Relaxed surfaces of Ir13Co5Mn2 (Cm)

Miller indices refer to the conventional cell with roughly a = 9.3 Å, b = 5.4 Å, c = 10.9 Å, beta = 98.2°. A slab's termination, or an adsorbate's site, needn't be the most stable one. Unless it was free, the lattice is the bulk crystal's, which may come from another functional.

A (001) slab with N added as an adsorbate (Co5Ir13Mn2N, net moment 8.6 μB), relaxed in RPBE with the first 12 atoms held:
21
Lattice="5.4072 0 0 2.6836 4.6943 0 0 0 22.9564" pbc="T T F"
Ir 2.675 1.552 5.94
Ir 5.378 1.552 5.936
Ir 4.017 3.899 5.936
Ir 6.72 3.899 5.928
Co 1.315 0.763 7.976
Co 4.034 0.761 7.979
Co 2.662 3.125 7.979
Co 5.37 3.115 7.989
Ir 5.374 1.549 10.119
Ir 2.675 1.552 10.105
Ir 4.012 3.897 10.119
Ir 6.721 3.9 10.108
Mn 4.022 2.333 12.344
Ir 6.712 2.32 12.332
Ir 5.346 4.674 12.332
Mn 8.055 4.672 12.343
Co 6.717 3.896 14.416
Ir 2.641 1.531 14.513
Ir 5.415 1.527 14.549
Ir 4.012 3.943 14.548
N 4 2.321 15.657

A (001) slab with O added as an adsorbate (Co5Ir13Mn2O, net moment 8.8 μB), relaxed in RPBE with the first 12 atoms held:
21
Lattice="5.4072 0 0 2.6836 4.6943 0 0 0 22.9564" pbc="T T F"
Ir 2.675 1.552 5.94
Ir 5.378 1.552 5.936
Ir 4.017 3.899 5.936
Ir 6.72 3.899 5.928
Co 1.315 0.763 7.976
Co 4.034 0.761 7.979
Co 2.662 3.125 7.979
Co 5.37 3.115 7.989
Ir 5.374 1.549 10.119
Ir 2.675 1.552 10.105
Ir 4.012 3.897 10.119
Ir 6.721 3.9 10.108
Mn 4.029 2.339 12.346
Ir 6.713 2.328 12.33
Ir 5.351 4.674 12.33
Mn 8.057 4.676 12.335
Co 6.721 3.902 14.407
Ir 2.655 1.542 14.501
Ir 5.439 1.523 14.548
Ir 4.021 3.967 14.548
O 4.016 2.33 15.761

A (001) slab with O added as an adsorbate (Co5Ir13Mn2O, net moment 9 μB), relaxed in RPBE with the first 12 atoms held:
21
Lattice="5.4072 0 0 2.6836 4.6943 0 0 0 22.9564" pbc="T T F"
Ir 2.675 1.552 5.94
Ir 5.378 1.552 5.936
Ir 4.017 3.899 5.936
Ir 6.72 3.899 5.928
Co 1.315 0.763 7.976
Co 4.034 0.761 7.979
Co 2.662 3.125 7.979
Co 5.37 3.115 7.989
Ir 5.374 1.549 10.119
Ir 2.675 1.552 10.105
Ir 4.012 3.897 10.119
Ir 6.721 3.9 10.108
Mn 4.018 2.331 12.348
Ir 6.716 2.338 12.338
Ir 5.362 4.671 12.337
Mn 8.062 4.678 12.315
Ir 2.675 1.554 14.433
Ir 5.371 1.615 14.541
Ir 4.067 3.863 14.539
Co 6.697 3.887 14.484
O 7.979 4.63 15.669

A (001) slab with O added as an adsorbate (Co5Ir13Mn2O, net moment 8.8 μB), relaxed in RPBE with the first 12 atoms held:
21
Lattice="5.4072 0 0 2.6836 4.6943 0 0 0 22.9564" pbc="T T F"
Ir 2.675 1.552 5.94
Ir 5.378 1.552 5.936
Ir 4.017 3.899 5.936
Ir 6.72 3.899 5.928
Co 1.315 0.763 7.976
Co 4.034 0.761 7.979
Co 2.662 3.125 7.979
Co 5.37 3.115 7.989
Ir 5.374 1.549 10.119
Ir 2.675 1.552 10.105
Ir 4.012 3.897 10.119
Ir 6.721 3.9 10.108
Ir 6.726 2.344 12.34
Ir 5.375 4.683 12.335
Mn 8.063 4.684 12.325
Mn 4.031 2.342 12.363
Ir 5.3 1.557 14.435
Co 6.599 3.945 14.528
Ir 4.006 3.95 14.53
Ir 2.632 1.471 14.555
O 2.533 3.166 15.675
